Relaxed structures from a DFT study of P substituting for Mo at the (211) twin boundary in C11b MoSi2

They can include metastable forms and reference structures, such as a clean host or a free molecule. Learned potentials proposed many of the starting structures, and made any amorphous part.

A periodic cell (Mo53PSi108), relaxed in r2SCAN with the first 27 atoms held:
162
Lattice="9.3072 3.9741 0 -2.8638 7.9482 0 0 0 25.7905" pbc="T T T"
Si 2.416 1.408 0
Mo 4.375 2.888 0
Si -0.39 4.099 0
Si 6.769 4.099 0
Si 4.564 5.382 0
Mo -0.637 6.862 0
Mo 6.523 6.862 0
Si 1.757 8.073 0
Si 6.712 9.357 0
Si 1.405 5.664 1.226
Si 8.564 5.664 1.226
Si 3.553 9.638 1.226
Mo 1.447 3.079 1.564
Mo 3.594 7.053 1.564
Mo 5.742 11.027 1.564
Si 3.587 4.451 1.991
Si -1.425 8.425 1.991
Si 5.735 8.425 1.991
Si 3.587 4.451 23.8
Si -1.425 8.425 23.8
Si 5.735 8.425 23.8
Mo 1.447 3.079 24.226
Mo 3.594 7.053 24.226
Mo 5.742 11.027 24.226
Si 1.405 5.664 24.564
Si 8.564 5.664 24.564
Si 3.553 9.638 24.564
Si 3.618 1.918 2.44
Si -1.393 5.894 2.441
Si 5.768 5.892 2.436
Mo 5.725 3.321 2.937
Mo 0.712 7.294 2.94
Mo 7.873 7.296 2.939
Si 0.698 4.712 3.422
Si 7.86 4.713 3.418
Si 2.845 8.685 3.418
Si 0.731 2.183 3.846
Si 2.878 6.156 3.841
Si 5.028 10.132 3.84
Mo 2.873 3.575 4.324
Mo -2.136 7.553 4.33
Mo 5.023 7.551 4.319
Si 5.017 4.985 4.816
Si 0.004 8.961 4.828
Si 7.166 8.963 4.823
Si 5.031 2.446 5.239
Si 7.181 6.423 5.244
Si 0.02 6.423 5.251
Mo 0.015 3.842 5.747
Mo 7.176 3.843 5.735
Mo 2.162 7.813 5.738
Si 0.01 1.263 6.223
Si 2.158 5.234 6.206
Si 4.312 9.208 6.195
Si 2.164 2.704 6.679
Si 4.319 6.672 6.653
Si 6.461 10.654 6.676
Mo 4.31 4.093 7.126
Mo 6.457 8.074 7.128
Mo -0.696 8.076 7.154
Si -0.711 5.493 7.642
Si 6.457 5.496 7.628
Si 1.451 9.467 7.625
Si 6.484 2.963 8.03
Si -0.701 2.951 8.066
Si 1.456 6.921 8.061
Mo 3.6 8.327 8.523
Mo 1.451 4.359 8.558
Mo 8.607 4.363 8.56
Si 1.435 1.784 9.05
Si 3.601 5.733 9.009
Si 5.74 9.747 9.036
Si 3.637 3.214 9.495
Si -1.405 7.204 9.494
Si 5.766 7.199 9.459
Mo -1.411 4.626 9.936
Mo 5.76 4.618 9.907
Mo 0.763 8.604 9.959
Si 2.935 10.01 10.284
Si 0.692 5.999 10.442
Si 7.857 6.007 10.446
Si 2.945 7.397 10.829
Si 0.694 3.492 10.898
Si 7.818 3.466 11.047
Mo 0.704 0.883 11.336
Mo 2.898 4.841 11.315
Mo 5.021 8.816 11.275
Si 2.744 2.334 11.706
Si -2.163 6.231 11.672
Si 5.088 6.245 11.652
P 1.498 8.603 12.395
Si -0.299 2.563 12.905
Mo -0.103 5.05 12.902
Mo 7.07 5.091 12.9
Si 1.889 6.43 12.875
Si 6.799 7.802 12.912
Si 3.36 9.951 12.891
Si 4.744 3.95 13.045
Si -0.528 7.639 12.988
Si 2.865 2.27 14.1
Si -2.226 6.224 14.14
Si 5.023 6.294 14.142
Mo 0.676 0.891 14.473
Mo 2.832 4.873 14.482
Mo 4.972 8.824 14.504
Si 7.789 3.47 14.774
Si 0.707 3.49 14.902
Si 2.823 7.472 14.964
Si 0.642 6.046 15.335
Si 7.824 6.015 15.352
Si 2.788 9.98 15.389
Mo 5.7 4.621 15.838
Mo -1.445 4.624 15.853
Mo 0.696 8.602 15.911
Si 3.566 3.226 16.337
Si -1.444 7.206 16.324
Si 5.726 7.207 16.336
Si 1.397 1.794 16.756
Si 3.551 5.765 16.764
Si 5.692 9.748 16.75
Mo 1.406 4.373 17.249
Mo 8.559 4.366 17.229
Mo 3.563 8.338 17.265
Si -0.733 2.956 17.729
Si 6.432 2.962 17.722
Si 1.42 6.926 17.736
Si -0.743 5.497 18.155
Si 6.42 5.496 18.159
Si 1.413 9.475 18.177
Mo 4.28 4.105 18.665
Mo -0.737 8.079 18.659
Mo 6.426 8.078 18.661
Si 2.131 2.711 19.117
Si 4.284 6.681 19.125
Si 6.43 10.658 19.114
Si -0.019 1.266 19.573
Si 2.131 5.241 19.589
Si 4.283 9.217 19.591
Mo 7.149 3.846 20.05
Mo -0.012 3.845 20.05
Mo 2.136 7.82 20.058
Si 5.01 2.453 20.548
Si -0.003 6.426 20.544
Si 7.157 6.426 20.543
Si 4.997 4.992 20.972
Si -0.016 8.966 20.967
Si 7.144 8.966 20.967
Mo 2.857 3.58 21.469
Mo -2.155 7.555 21.466
Mo 5.005 7.555 21.47
Si 0.716 2.185 21.946
Si 5.014 10.134 21.949
Si 2.865 6.159 21.95
Si 0.686 4.714 22.37
Si 7.847 4.715 22.369
Si 2.834 8.688 22.372
Mo 5.716 3.322 22.854
Mo 0.702 7.296 22.854
Mo 7.862 7.296 22.852
Si 3.611 1.919 23.349
Si -1.401 5.894 23.347
Si 5.76 5.893 23.349

A periodic cell (Mo53PSi108), relaxed in r2SCAN with the first 27 atoms held:
162
Lattice="9.3072 3.9741 0 -2.8638 7.9482 0 0 0 25.7905" pbc="T T T"
Si 2.416 1.408 0
Mo 4.375 2.888 0
Si -0.39 4.099 0
Si 6.769 4.099 0
Si 4.564 5.382 0
Mo -0.637 6.862 0
Mo 6.523 6.862 0
Si 1.757 8.073 0
Si 6.712 9.357 0
Si 1.405 5.664 1.226
Si 8.564 5.664 1.226
Si 3.553 9.638 1.226
Mo 1.447 3.079 1.564
Mo 3.594 7.053 1.564
Mo 5.742 11.027 1.564
Si 3.587 4.451 1.991
Si -1.425 8.425 1.991
Si 5.735 8.425 1.991
Si 3.587 4.451 23.8
Si -1.425 8.425 23.8
Si 5.735 8.425 23.8
Mo 1.447 3.079 24.226
Mo 3.594 7.053 24.226
Mo 5.742 11.027 24.226
Si 1.405 5.664 24.564
Si 8.564 5.664 24.564
Si 3.553 9.638 24.564
Si 3.612 1.921 2.439
Si -1.398 5.896 2.44
Si 5.76 5.894 2.44
Mo 5.714 3.32 2.943
Mo 0.703 7.296 2.939
Mo 7.865 7.296 2.941
Si 0.689 4.715 3.416
Si 7.847 4.715 3.419
Si 2.835 8.689 3.418
Si 0.721 2.189 3.84
Si 2.868 6.165 3.84
Si 5.015 10.136 3.84
Mo 2.858 3.586 4.328
Mo -2.145 7.56 4.341
Mo 5.011 7.558 4.324
Si 4.999 4.99 4.821
Si -0.001 8.973 4.818
Si 7.149 8.965 4.821
Si 0.012 6.428 5.238
Si 7.158 6.429 5.242
Si 5.009 2.451 5.262
Mo 7.153 3.849 5.738
Mo -0.008 3.852 5.745
Mo 2.147 7.82 5.742
Si -0.014 1.277 6.2
Si 2.135 5.255 6.212
Si 4.281 9.217 6.195
Si 2.142 2.718 6.673
Si 4.289 6.679 6.662
Si 6.425 10.655 6.667
Mo 4.287 4.097 7.142
Mo -0.723 8.083 7.146
Mo 6.42 8.079 7.146
Si -0.719 5.503 7.621
Si 6.426 5.499 7.624
Si 1.402 9.45 7.687
Si -0.712 2.965 8.059
Si 6.439 2.953 8.051
Si 1.428 6.973 8.071
Mo 8.571 4.375 8.53
Mo 1.435 4.388 8.56
Mo 3.568 8.335 8.568
Si 1.431 1.786 9.006
Si 3.584 5.755 9.02
Si 5.71 9.737 9.033
Si -1.507 7.213 9.383
Si 3.618 3.212 9.475
Si 5.769 7.197 9.471
Mo 5.743 4.626 9.922
Mo -1.405 4.667 9.929
Si 7.843 6.033 10.417
Si 2.827 9.961 10.449
Si 0.672 5.941 10.535
Si 0.71 3.464 10.894
Si 7.838 3.477 10.861
Si 3.002 7.453 10.899
Mo 0.647 0.881 11.284
Mo 2.873 4.887 11.29
Mo 5.045 8.822 11.318
P 0.135 8.104 11.402
Si 5.095 6.241 11.679
Si -2.184 6.251 11.69
Si 2.885 2.407 11.763
Mo 2.135 9.003 12.847
Si -0.247 2.559 12.916
Mo 7.102 5.046 12.881
Si 1.992 6.489 12.902
Si 6.865 7.804 12.919
Si 4.07 10.502 12.88
Si 4.738 3.852 12.966
Mo -0.039 5.031 12.95
Si -0.15 7.642 13.564
Si 2.799 2.308 14.056
Si -2.154 6.247 14.077
Si 5.052 6.255 14.114
Mo 0.676 0.882 14.503
Mo 2.865 4.852 14.495
Mo 5.014 8.834 14.466
Si 0.71 3.481 14.921
Si 7.875 3.484 14.896
Si 2.902 7.45 14.913
Si 2.835 9.986 15.326
Si 0.723 5.99 15.382
Si 7.834 6.025 15.359
Mo 5.739 4.611 15.833
Mo 0.717 8.578 15.8
Mo -1.42 4.625 15.853
Si 3.606 3.212 16.312
Si -1.434 7.182 16.346
Si 5.758 7.201 16.324
Si 1.424 1.784 16.766
Si 3.587 5.75 16.762
Si 5.72 9.729 16.752
Mo 8.589 4.361 17.241
Mo 3.579 8.337 17.232
Mo 1.446 4.353 17.251
Si -0.71 2.955 17.727
Si 6.452 2.952 17.724
Si 1.441 6.929 17.728
Si -0.716 5.486 18.162
Si 6.438 5.488 18.158
Si 1.437 9.464 18.176
Mo 4.3 4.096 18.647
Mo -0.707 8.074 18.645
Mo 6.441 8.072 18.65
Si 2.153 2.703 19.12
Si 4.301 6.678 19.119
Si 6.446 10.651 19.119
Si 0 1.262 19.583
Si 2.151 5.236 19.588
Si 4.299 9.211 19.586
Mo 0.004 3.842 20.046
Mo 7.163 3.841 20.045
Mo 2.154 7.815 20.044
Si 5.023 2.449 20.547
Si 0.011 6.421 20.546
Si 7.169 6.422 20.544
Si 5.008 4.987 20.968
Si -0.003 8.961 20.97
Si 7.156 8.96 20.968
Mo 2.867 3.577 21.464
Mo -2.144 7.552 21.461
Mo 5.014 7.551 21.464
Si 0.725 2.183 21.949
Si 5.021 10.131 21.949
Si 2.874 6.156 21.951
Si 0.693 4.711 22.371
Si 7.852 4.711 22.37
Si 2.841 8.685 22.371
Mo 5.719 3.319 22.849
Mo 0.709 7.294 22.848
Mo 7.867 7.294 22.849
Si 3.616 1.918 23.352
Si -1.396 5.893 23.351
Si 5.763 5.892 23.351

A periodic cell (Mo53PSi108), relaxed in r2SCAN with the first 27 atoms held:
162
Lattice="9.3072 3.9741 0 -2.8638 7.9482 0 0 0 25.7905" pbc="T T T"
Si 2.416 1.408 0
Mo 4.375 2.888 0
Si -0.39 4.099 0
Si 6.769 4.099 0
Si 4.564 5.382 0
Mo -0.637 6.862 0
Mo 6.523 6.862 0
Si 1.757 8.073 0
Si 6.712 9.357 0
Si 1.405 5.664 1.226
Si 8.564 5.664 1.226
Si 3.553 9.638 1.226
Mo 1.447 3.079 1.564
Mo 3.594 7.053 1.564
Mo 5.742 11.027 1.564
Si 3.587 4.451 1.991
Si -1.425 8.425 1.991
Si 5.735 8.425 1.991
Si 3.587 4.451 23.8
Si -1.425 8.425 23.8
Si 5.735 8.425 23.8
Mo 1.447 3.079 24.226
Mo 3.594 7.053 24.226
Mo 5.742 11.027 24.226
Si 1.405 5.664 24.564
Si 8.564 5.664 24.564
Si 3.553 9.638 24.564
Si 3.618 1.924 2.438
Si -1.395 5.898 2.438
Si 5.763 5.898 2.442
Mo 0.711 7.301 2.943
Mo 7.869 7.299 2.946
Mo 5.723 3.326 2.952
Si 0.694 4.718 3.417
Si 7.853 4.718 3.422
Si 2.842 8.693 3.421
Si 0.727 2.192 3.838
Si 2.875 6.167 3.841
Si 5.022 10.14 3.843
Mo 2.866 3.589 4.332
Mo -2.144 7.563 4.33
Mo 5.015 7.563 4.333
Si 5.01 4.999 4.828
Si 0.001 8.974 4.815
Si 7.156 8.973 4.819
Si 0.016 6.438 5.236
Si 7.17 6.438 5.25
Si 5.025 2.463 5.253
Mo 0.007 3.862 5.75
Mo 7.176 3.86 5.77
Mo 2.157 7.832 5.757
Si 0.01 1.284 6.199
Si 2.155 5.256 6.204
Si 4.298 9.226 6.213
Si 2.154 2.724 6.68
Si 4.301 6.697 6.678
Si 6.455 10.665 6.671
Mo 4.294 4.117 7.143
Mo -0.704 8.094 7.133
Mo 6.439 8.094 7.144
Si -0.711 5.513 7.616
Si 6.437 5.517 7.642
Si 1.423 9.482 7.64
Si -0.715 2.971 8.06
Si 6.444 2.971 8.071
Si 1.443 6.947 8.075
Mo 1.44 4.378 8.577
Mo 8.612 4.384 8.571
Mo 3.561 8.361 8.586
Si 1.427 1.796 8.995
Si 3.593 5.783 9.043
Si 5.723 9.761 9.046
Si -1.417 7.204 9.397
Si 3.614 3.243 9.469
Si 5.792 7.227 9.486
Mo -1.403 4.677 9.91
Mo 5.75 4.65 9.921
Mo 0.665 8.618 10.009
Si 0.721 6.043 10.485
Si 7.885 6.033 10.452
Si 2.881 10.026 10.477
Si 7.853 3.543 10.873
Si 0.715 3.576 10.866
Si 2.902 7.483 10.914
Mo 2.908 4.868 11.317
Mo 5.056 8.873 11.324
Si 5.078 6.278 11.668
Si 3.157 2.409 11.769
Si -2.053 6.1 11.773
P -1.412 8.342 11.822
Si -0.162 2.355 12.621
Mo -0.018 5.015 12.937
Mo 7.023 5.075 12.915
Si 1.984 6.489 12.866
Mo 2.17 9.007 12.919
Si 4.083 10.528 12.891
Si 4.744 3.841 13.039
Si 6.907 7.76 13.068
Si -0.047 7.631 13.466
Si 2.796 2.291 14.067
Si -2.19 6.227 14.136
Si 5.008 6.247 14.128
Mo 0.656 0.856 14.449
Mo 2.833 4.846 14.49
Mo 4.977 8.823 14.479
Si 0.668 3.441 14.839
Si 7.844 3.485 14.907
Si 2.87 7.437 14.914
Si 7.825 6.008 15.311
Si 2.814 9.983 15.337
Si 0.684 5.968 15.383
Mo -1.439 4.595 15.833
Mo 5.711 4.6 15.842
Mo 0.685 8.562 15.793
Si 3.577 3.201 16.315
Si -1.445 7.166 16.349
Si 5.733 7.181 16.331
Si 1.403 1.765 16.744
Si 3.558 5.736 16.761
Si 5.698 9.711 16.754
Mo 1.415 4.334 17.233
Mo 8.575 4.345 17.232
Mo 3.552 8.322 17.236
Si -0.73 2.935 17.717
Si 6.429 2.94 17.726
Si 1.422 6.913 17.726
Si -0.734 5.469 18.161
Si 6.423 5.476 18.158
Si 1.416 9.45 18.172
Mo 4.279 4.082 18.645
Mo -0.726 8.061 18.639
Mo 6.426 8.06 18.647
Si 2.135 2.69 19.115
Si 4.283 6.665 19.119
Si 6.43 10.64 19.116
Si -0.014 1.252 19.58
Si 2.133 5.223 19.579
Si 4.283 9.201 19.585
Mo -0.011 3.83 20.041
Mo 7.15 3.832 20.041
Mo 2.138 7.804 20.042
Si 5.009 2.439 20.544
Si -0.001 6.412 20.544
Si 7.157 6.413 20.543
Si 4.996 4.978 20.966
Si -0.015 8.952 20.968
Si 7.144 8.953 20.967
Mo 2.856 3.57 21.46
Mo -2.154 7.545 21.458
Mo 5.004 7.545 21.461
Si 0.716 2.177 21.949
Si 2.865 6.15 21.95
Si 5.013 10.125 21.95
Si 0.685 4.705 22.37
Si 7.845 4.706 22.37
Si 2.833 8.68 22.371
Mo 5.713 3.314 22.845
Mo 0.701 7.288 22.845
Mo 7.861 7.288 22.845
Si 3.61 1.915 23.349
Si -1.401 5.889 23.349
Si 5.758 5.889 23.349

A periodic cell (Mo53PSi108), relaxed in r2SCAN with the first 27 atoms held:
162
Lattice="9.3072 3.9741 0 -2.8638 7.9482 0 0 0 25.7905" pbc="T T T"
Si 2.416 1.408 0
Mo 4.375 2.888 0
Si -0.39 4.099 0
Si 6.769 4.099 0
Si 4.564 5.382 0
Mo -0.637 6.862 0
Mo 6.523 6.862 0
Si 1.757 8.073 0
Si 6.712 9.357 0
Si 1.405 5.664 1.226
Si 8.564 5.664 1.226
Si 3.553 9.638 1.226
Mo 1.447 3.079 1.564
Mo 3.594 7.053 1.564
Mo 5.742 11.027 1.564
Si 3.587 4.451 1.991
Si -1.425 8.425 1.991
Si 5.735 8.425 1.991
Si 3.587 4.451 23.8
Si -1.425 8.425 23.8
Si 5.735 8.425 23.8
Mo 1.447 3.079 24.226
Mo 3.594 7.053 24.226
Mo 5.742 11.027 24.226
Si 1.405 5.664 24.564
Si 8.564 5.664 24.564
Si 3.553 9.638 24.564
Si 3.622 1.921 2.433
Si -1.392 5.895 2.436
Si 5.768 5.896 2.438
Mo 5.727 3.325 2.942
Mo 0.714 7.297 2.934
Mo 7.874 7.296 2.94
Si 0.699 4.713 3.417
Si 7.859 4.716 3.422
Si 2.847 8.689 3.417
Si 0.732 2.186 3.839
Si 2.88 6.16 3.837
Si 5.028 10.136 3.842
Mo 2.873 3.58 4.323
Mo -2.137 7.556 4.322
Mo 5.022 7.557 4.322
Si 5.018 4.994 4.82
Si 0.008 8.968 4.808
Si 7.164 8.966 4.818
Si 5.035 2.457 5.24
Si 0.024 6.428 5.233
Si 7.178 6.431 5.248
Mo 0.017 3.849 5.742
Mo 2.164 7.82 5.735
Mo 7.184 3.853 5.757
Si 0.021 1.272 6.2
Si 2.163 5.239 6.197
Si 4.309 9.217 6.206
Si 2.16 2.706 6.687
Si 4.31 6.687 6.667
Si 6.464 10.656 6.671
Mo 4.305 4.107 7.127
Mo -0.687 8.079 7.119
Mo 6.451 8.084 7.132
Si -0.704 5.501 7.607
Si 6.448 5.509 7.635
Si 1.452 9.475 7.593
Si -0.701 2.954 8.063
Si 6.459 2.964 8.064
Si 1.457 6.925 8.054
Mo 3.575 8.342 8.542
Mo 1.453 4.335 8.57
Mo 8.617 4.376 8.562
Si 3.607 5.762 9.025
Si 5.725 9.756 9.048
Si 1.451 1.735 9.057
Si -1.393 7.206 9.395
Si 3.643 3.232 9.456
Si 5.783 7.216 9.477
Mo 5.758 4.639 9.913
Mo -1.397 4.666 9.891
Mo 0.754 8.587 9.955
Si 0.721 6.026 10.425
Si 7.866 6.044 10.45
Si 2.882 10.016 10.437
Si 0.731 3.546 10.882
Si 7.89 3.544 10.88
Si 2.909 7.431 10.886
Mo 2.892 4.867 11.299
Mo 4.963 8.842 11.289
Si 3.027 2.36 11.715
Si 5.082 6.269 11.661
Si 7.13 9.788 11.881
P -2.135 8.063 12.249
Si 0.056 7.641 12.268
Si -0.172 2.378 12.661
Mo -0.019 5.02 12.902
Mo 6.985 5.087 12.949
Si 2.02 6.47 12.942
Mo 2.13 8.994 12.885
Si 4.051 10.531 12.872
Si 4.687 3.805 12.985
Si 6.997 7.71 13.364
Si 2.763 2.177 14.044
Si 4.978 6.24 14.14
Si -2.137 6.321 14.187
Mo 0.549 0.898 14.547
Mo 2.832 4.821 14.49
Mo 4.99 8.849 14.476
Si 0.672 3.45 14.88
Si 7.793 3.477 14.939
Si 2.837 7.473 14.93
Si 0.658 6.019 15.34
Si 2.779 9.993 15.336
Si 7.804 6.021 15.364
Mo -1.461 4.595 15.837
Mo 5.7 4.613 15.865
Mo 0.692 8.595 15.875
Si 3.562 3.199 16.312
Si -1.422 7.204 16.343
Si 5.709 7.192 16.353
Si 1.403 1.794 16.793
Si 3.54 5.741 16.761
Si 5.698 9.73 16.768
Mo 1.401 4.364 17.244
Mo 3.554 8.332 17.24
Mo 8.565 4.354 17.267
Si 6.419 2.947 17.735
Si -0.741 2.956 17.729
Si 1.414 6.92 17.732
Si -0.738 5.488 18.177
Si 6.414 5.485 18.17
Si 1.402 9.464 18.16
Mo 4.271 4.093 18.66
Mo -0.737 8.07 18.662
Mo 6.421 8.074 18.661
Si 2.131 2.704 19.124
Si 4.276 6.675 19.121
Si 6.425 10.651 19.125
Si -0.02 1.263 19.592
Si 2.129 5.236 19.584
Si 4.277 9.21 19.59
Mo -0.014 3.84 20.054
Mo 7.143 3.84 20.056
Mo 2.135 7.814 20.052
Si 5.004 2.446 20.547
Si 7.154 6.421 20.55
Si -0.003 6.42 20.551
Si 4.992 4.986 20.969
Si -0.017 8.961 20.971
Si 7.141 8.961 20.973
Mo 2.855 3.577 21.47
Mo -2.156 7.551 21.47
Mo 5.003 7.551 21.468
Si 2.863 6.156 21.95
Si 0.715 2.182 21.952
Si 5.01 10.13 21.951
Si 0.685 4.711 22.373
Si 7.843 4.711 22.373
Si 2.832 8.685 22.372
Mo 5.712 3.319 22.854
Mo 0.701 7.293 22.853
Mo 7.86 7.293 22.854
Si 3.61 1.918 23.349
Si 5.757 5.892 23.349
Si -1.401 5.891 23.351

A slab (Mo53PSi108), relaxed in r2SCAN with the first 27 atoms held:
162
Lattice="9.3072 3.9741 0 -2.8638 7.9482 0 0 0 37.88" pbc="T T F"
Si 3.594 4.459 16.245
Si -1.418 8.433 16.245
Si 5.742 8.433 16.245
Mo 1.453 3.088 16.674
Mo 3.601 7.062 16.674
Mo 5.749 11.036 16.674
Si 1.408 5.668 17.004
Si 8.568 5.668 17.004
Si 3.556 9.642 17.004
Si 2.414 1.414 18.241
Mo 4.373 2.893 18.238
Si -0.395 4.103 18.222
Si 6.764 4.103 18.222
Si 4.562 5.388 18.241
Mo -0.639 6.867 18.238
Mo 6.521 6.867 18.238
Si 1.752 8.077 18.222
Si 6.71 9.362 18.241
Si 1.387 5.667 19.472
Si 8.547 5.667 19.472
Si 3.535 9.641 19.472
Mo 1.431 3.083 19.799
Mo 3.579 7.056 19.799
Mo 5.727 11.031 19.799
Si 3.576 4.454 20.228
Si -1.435 8.428 20.228
Si 5.724 8.428 20.228
Si 4.788 6.306 6.491
Si 6.947 10.228 6.527
Si 2.824 2.328 6.632
Mo 2.824 4.799 6.978
Mo 4.986 8.783 6.982
Si 0.664 3.506 7.389
Si 7.857 3.456 7.433
Si 2.822 7.465 7.379
Si 0.744 5.985 7.825
Si 2.902 9.949 7.812
Si 7.918 6.026 7.916
Mo 5.787 4.644 8.294
Mo -1.454 4.655 8.297
Mo 0.732 8.609 8.319
Si -1.444 7.255 8.585
Si 3.63 3.252 8.739
Si 5.736 7.193 8.691
Si 1.403 1.786 9.097
Si 3.576 5.761 9.194
Si 5.729 9.737 9.225
Mo 1.422 4.362 9.708
Mo 8.598 4.367 9.716
Mo 3.574 8.329 9.713
Si -0.712 2.97 10.188
Si 6.443 2.958 10.152
Si 1.433 6.928 10.165
Si -0.73 5.529 10.566
Si 6.444 5.509 10.588
Si 1.425 9.476 10.598
Mo 4.304 4.11 11.09
Mo -0.702 8.085 11.093
Mo 6.448 8.083 11.094
Si 2.153 2.706 11.534
Si 4.307 6.681 11.563
Si 6.466 10.662 11.564
Si 0.019 1.281 12.022
Si 2.152 5.249 12.028
Si 4.301 9.223 12.028
Mo 0.004 3.858 12.501
Mo 7.172 3.853 12.488
Mo 2.163 7.824 12.502
Si 5.031 2.457 12.983
Si 0.014 6.437 12.976
Si 7.179 6.432 12.986
Si 5.016 4.996 13.405
Si 0 8.969 13.391
Si 7.162 8.973 13.404
Mo 2.875 3.586 13.906
Mo -2.14 7.562 13.914
Mo 5.026 7.561 13.91
Si 0.733 2.195 14.388
Si 2.88 6.167 14.39
Si 5.029 10.141 14.39
Si 0.7 4.724 14.809
Si 7.86 4.722 14.806
Si 2.846 8.696 14.809
Mo 5.726 3.33 15.299
Mo 0.714 7.305 15.3
Mo 7.875 7.304 15.302
Si 3.619 1.927 15.787
Si -1.392 5.903 15.789
Si 5.768 5.901 15.791
Si 3.602 1.923 20.687
Si -1.409 5.897 20.686
Si 5.75 5.897 20.685
Mo 5.707 3.324 21.181
Mo 0.696 7.299 21.183
Mo 7.855 7.299 21.182
Si 0.68 4.717 21.666
Si 7.839 4.716 21.666
Si 2.828 8.69 21.666
Si 0.713 2.186 22.085
Si 2.861 6.16 22.086
Si 5.008 10.134 22.085
Mo 2.853 3.582 22.563
Mo -2.158 7.556 22.563
Mo 5.001 7.556 22.562
Si 4.992 4.995 23.069
Si -0.019 8.968 23.073
Si 7.141 8.968 23.071
Si 5.008 2.452 23.491
Si -0.001 6.427 23.49
Si 7.158 6.427 23.488
Mo -0.009 3.848 23.986
Mo 7.148 3.846 23.982
Mo 2.138 7.822 23.988
Si -0.013 1.269 24.458
Si 2.136 5.246 24.459
Si 4.284 9.218 24.461
Si 2.135 2.705 24.927
Si 4.283 6.682 24.926
Si 6.43 10.652 24.924
Mo 4.281 4.104 25.373
Mo -0.729 8.079 25.381
Mo 6.43 8.077 25.375
Si -0.725 5.502 25.856
Si 6.434 5.503 25.852
Si 1.421 9.473 25.865
Si -0.725 2.954 26.328
Si 6.432 2.956 26.329
Si 1.423 6.94 26.335
Mo 1.421 4.361 26.791
Mo 8.577 4.351 26.778
Mo 3.57 8.336 26.796
Si 1.402 1.781 27.303
Si 3.563 5.768 27.295
Si 5.708 9.732 27.299
Si 3.567 3.223 27.705
Si -1.454 7.183 27.732
Si 5.719 7.189 27.735
Mo -1.443 4.608 28.165
Mo 5.712 4.617 28.159
Mo 0.681 8.597 28.194
Si 0.697 6.016 28.665
Si 7.861 6.009 28.684
Si 2.836 10 28.699
Si 0.721 3.462 29.197
Si 7.894 3.482 29.198
Si 2.874 7.465 29.223
Mo 0.703 0.905 29.576
Mo 2.853 4.903 29.56
Mo 5.007 8.86 29.583
Si 2.908 2.365 30.054
Si -2.142 6.2 30.071
Si 5.016 6.233 30.051
Si 4.959 3.768 30.505
Si -0.094 7.61 30.535
Si 7.12 7.708 30.501
Mo -0.017 5.062 30.903
Mo 7.104 5.079 30.911
Mo 2.075 9.073 30.922
Si -0.148 2.529 31.442
Si 1.987 6.563 31.379
Si 4.115 10.539 31.354
P 2.107 1.359 31.908
